Relaxed surfaces of NaK3S2O8 (P-3m1)

Miller indices refer to the conventional cell with roughly a = 5.7 Å, c = 7.3 Å. A slab's termination, or an adsorbate's site, needn't be the most stable one. Unless it was free, the lattice is the bulk crystal's, which may come from another functional.

A (11-20) slab (12 K, 4 Na, 32 O and 8 S atoms), relaxed in r2SCAN:
56
Lattice="7.2887 0 0 0 9.8049 0 0 0 26.4684" pbc="T T F"
O 5.937 3.745 7.816
O 1.352 6.06 7.816
K 1.333 3.529 8.722
K 5.956 6.276 8.722
O 3.879 2.968 8.9
O 3.41 6.837 8.9
S 5.345 3.068 8.975
S 1.943 6.737 8.975
O 5.908 1.686 9.094
O 1.38 8.119 9.094
Na 0 0 9.184
K 3.644 0 9.415
O 5.742 3.831 10.213
O 1.547 5.974 10.213
O 1.426 1.034 10.565
O 5.863 8.771 10.565
Na 0 4.902 11.736
O 3.403 1.611 11.84
S 1.942 1.697 11.797
O 1.49 3.113 11.79
K 3.644 4.902 11.83
O 5.799 6.692 11.79
S 5.347 8.108 11.797
O 3.885 8.194 11.84
K 6.016 1.621 11.862
K 1.272 8.184 11.862
O 1.348 1.009 12.979
O 5.94 8.796 12.979
O 5.94 3.893 13.49
O 1.348 5.912 13.49
K 3.644 0 14.639
K 1.272 3.282 14.606
O 3.885 3.292 14.628
O 3.403 6.513 14.628
K 6.016 6.523 14.606
Na 0 0 14.733
O 5.799 1.79 14.679
S 5.347 3.206 14.672
S 1.942 6.599 14.672
O 1.49 8.015 14.679
O 5.863 3.869 15.904
O 1.426 5.936 15.904
O 1.547 1.072 16.256
O 5.742 8.733 16.256
K 3.644 4.902 17.053
Na 0 4.902 17.284
O 1.38 3.217 17.374
O 5.908 6.588 17.374
S 1.943 1.834 17.494
S 5.345 7.971 17.494
O 3.41 1.934 17.569
O 3.879 7.871 17.569
K 5.956 1.374 17.746
K 1.333 8.431 17.746
O 1.352 1.158 18.653
O 5.937 8.647 18.653

A (01-11) slab (18 K, 6 Na, 48 O and 12 S atoms), relaxed in r2SCAN:
84
Lattice="9.2288 0 0 3.4723 10.7761 0 0 0 27.7637" pbc="T T F"
K 6.368 1.065 7.95
K 8.028 6.215 7.946
O 8.991 9.002 7.981
O 7.398 3.571 8.061
K 6.45 9.825 8.363
O 4.13 1.461 9.037
O 5.925 7.195 8.963
S 9.389 8.863 9.412
S 7.753 3.481 9.497
O 9.802 7.458 9.676
O 10.52 9.791 9.696
O 8.096 2.061 9.817
O 8.929 4.363 9.761
Na 1.796 5.372 9.819
O 2.751 3.288 9.874
O 3.769 6.52 9.878
Na 9.12 0.033 9.996
O 1.968 0.988 9.971
S 4.933 7.408 10.031
O 4.493 8.836 9.978
S 3.156 1.887 10.06
O 8.243 9.21 10.275
O 6.643 3.907 10.359
O 3.735 1.739 11.431
O 5.538 7.171 11.377
K 4.526 4.499 11.68
K 11.629 8.136 11.792
K 6.333 0.954 11.917
K 9.919 2.761 11.851
K 8.134 6.259 11.898
K 6.249 9.878 11.886
O 10.848 5.433 12.137
O 8.928 0.087 12.241
O 9.575 8.867 13.175
O 7.88 3.359 13.368
S 1.954 5.336 13.586
S 3.647 10.7 13.638
O 4.109 9.292 13.817
O 1.34 0.83 13.851
Na 3.458 1.886 13.905
O 5.562 2.876 13.903
O 2.341 3.93 13.888
O 6.34 5.168 13.875
O 3.119 6.222 13.861
Na 5.222 7.212 13.859
O 7.341 8.268 13.913
O 8.044 10.582 13.947
S 8.506 9.174 14.125
S 6.727 3.762 14.178
O 10.03 5.739 14.396
O 8.335 0.231 14.589
O 8.982 9.01 15.523
O 7.062 3.665 15.627
K 11.577 8.144 15.846
K 9.776 2.839 15.866
K 7.991 6.337 15.913
K 5.904 9.996 15.878
K 6.281 0.961 15.972
K 4.155 4.599 16.083
O 4.946 7.359 16.333
O 3.143 1.927 16.387
O 2.038 5.19 17.405
O 3.91 10.664 17.489
S 3.747 1.69 17.732
S 5.524 7.211 17.704
O 4.188 0.262 17.786
O 6.713 8.11 17.792
Na 8.789 9.065 17.768
O 4.912 2.578 17.886
Na 6.885 3.726 17.945
O 5.93 5.81 17.89
O 9.813 7.037 17.947
O 8.98 4.735 18.002
O 8.108 1.64 18.088
O 10.862 10.083 18.068
S 10.157 5.617 18.267
S 8.52 0.235 18.352
O 4.551 7.637 18.726
O 2.756 1.902 18.801
K 5.703 10.049 19.401
O 10.511 5.527 19.702
O 8.919 0.096 19.783
K 9.881 2.883 19.817
K 11.542 8.033 19.814

A (0001) slab (12 K, 4 Na, 32 O and 8 S atoms), relaxed in r2SCAN with the first 26 atoms held:
56
Lattice="5.6609 0 0 0 9.8049 0 0 0 30.1375" pbc="T T F"
K 2.83 1.634 12.695
K 0 6.537 12.695
O 0 1.873 12.854
O 1.209 3.966 12.854
O 4.452 3.966 12.854
O 2.83 6.775 12.854
O 1.622 8.869 12.854
O 4.039 8.869 12.854
S 0 3.268 13.379
S 2.83 8.171 13.379
O 0 3.268 14.842
O 2.83 8.171 14.842
K 0 0 15.069
K 2.83 4.902 15.069
O 2.83 1.634 15.296
O 0 6.537 15.296
S 2.83 1.634 16.758
S 0 6.537 16.758
O 1.622 0.936 17.284
O 4.039 0.936 17.284
O 2.83 3.03 17.284
O 1.209 5.839 17.284
O 4.452 5.839 17.284
O 0 7.932 17.284
K 0 3.268 17.443
K 2.83 8.171 17.443
O 2.83 1.265 7.997
K 0 9.661 7.988
O 0 6.875 8.075
S 2.83 1.499 9.445
S 0 6.635 9.515
O 2.83 2.935 9.812
O 1.614 0.865 10.044
O 4.047 0.865 10.044
K 0 3.349 10.046
O 1.2 5.883 9.967
O 4.461 5.883 9.967
O 0 7.968 10.208
K 2.83 8.09 10.231
Na 2.83 4.877 11.297
Na 0 0.017 11.513
Na 2.83 4.885 18.624
Na 0 0.025 18.84
K 0 6.618 19.906
O 2.83 6.74 19.93
K 2.83 1.553 20.092
O 1.216 4.038 20.094
O 4.444 4.038 20.094
O 1.63 8.824 20.171
O 4.031 8.824 20.171
O 0 1.967 20.326
S 2.83 8.072 20.622
S 0 3.403 20.693
O 0 3.637 22.141
K 2.83 5.046 22.149
O 2.83 7.833 22.063

A (10-11) slab (18 K, 6 Na, 48 O and 12 S atoms), relaxed in r2SCAN:
84
Lattice="9.2288 0 0 -3.4723 10.7761 0 0 0 27.7637" pbc="T T F"
Na 0.018 0.028 8.052
O 3.708 10.152 8.419
K 6.528 2.301 8.548
O 5.206 4.648 8.483
K 4.865 7.316 8.518
O 1.327 9.637 8.471
O 2.955 3.72 8.675
O -2.381 9.444 9.329
S 2.523 9.81 9.278
O 0.168 1.699 9.414
O -0.612 3.991 9.392
S 4.104 4.25 9.395
O -1.602 7.15 9.396
K 0.945 6.165 9.937
K 2.828 0.944 10.041
O 2.867 8.573 10.048
O 3.728 5.455 10.211
S -1.941 8.324 10.218
O 5.807 0.153 10.256
S -0.159 2.889 10.261
O 4.645 3.21 10.339
O 7.925 2.498 11.145
O 0.998 3.266 11.075
K 6.754 5.141 11.097
O 6.115 7.964 11.084
O -0.817 8.763 11.051
K 5.021 10.54 11.26
Na 3.982 7.228 11.795
Na 5.798 1.871 11.883
K 1.29 9.325 12.427
K 3.032 3.962 12.523
O 3.683 1.179 12.637
O -0.41 5.771 12.639
O 1.883 6.561 12.612
O 1.347 0.517 12.652
O 6.895 0.532 13.443
O 5.94 3.603 13.446
O 5.151 5.888 13.398
O 4.084 8.984 13.373
S 2.51 0.818 13.487
S 0.723 6.179 13.473
K -0.569 2.814 13.882
K -2.355 8.139 13.881
S 5.582 4.773 14.291
O 0.365 7.349 14.318
S 3.794 10.134 14.277
O -0.591 10.421 14.32
O 2.22 1.969 14.391
O 1.153 5.065 14.366
O 6.715 5.182 15.124
O 2.622 9.774 15.126
O 4.957 10.435 15.111
O 4.422 4.392 15.152
K 3.272 6.99 15.241
K 5.014 1.627 15.337
Na 0.506 9.082 15.881
Na 2.323 3.725 15.969
K 1.284 0.413 16.504
O -1.621 8.455 16.619
O 7.122 2.19 16.712
O 0.19 2.989 16.68
K -0.449 5.812 16.667
O 5.307 7.687 16.689
O 1.66 7.743 17.424
O 3.97 0.023 17.508
S 8.245 2.628 17.546
S 6.464 8.064 17.503
O 2.576 5.498 17.553
O 3.437 2.38 17.716
K 3.476 10.009 17.723
K 5.359 4.788 17.827
O 8.685 1.509 18.434
O 7.906 3.802 18.367
S 2.201 6.703 18.368
O 6.916 6.962 18.372
O 6.136 9.254 18.35
S 3.782 1.143 18.486
O 3.349 7.233 19.089
K 1.44 3.637 19.246
K -0.224 8.651 19.216
O 2.596 0.8 19.345
O 4.977 1.316 19.293
O 1.098 6.305 19.281
Na 0.53 0.148 19.711
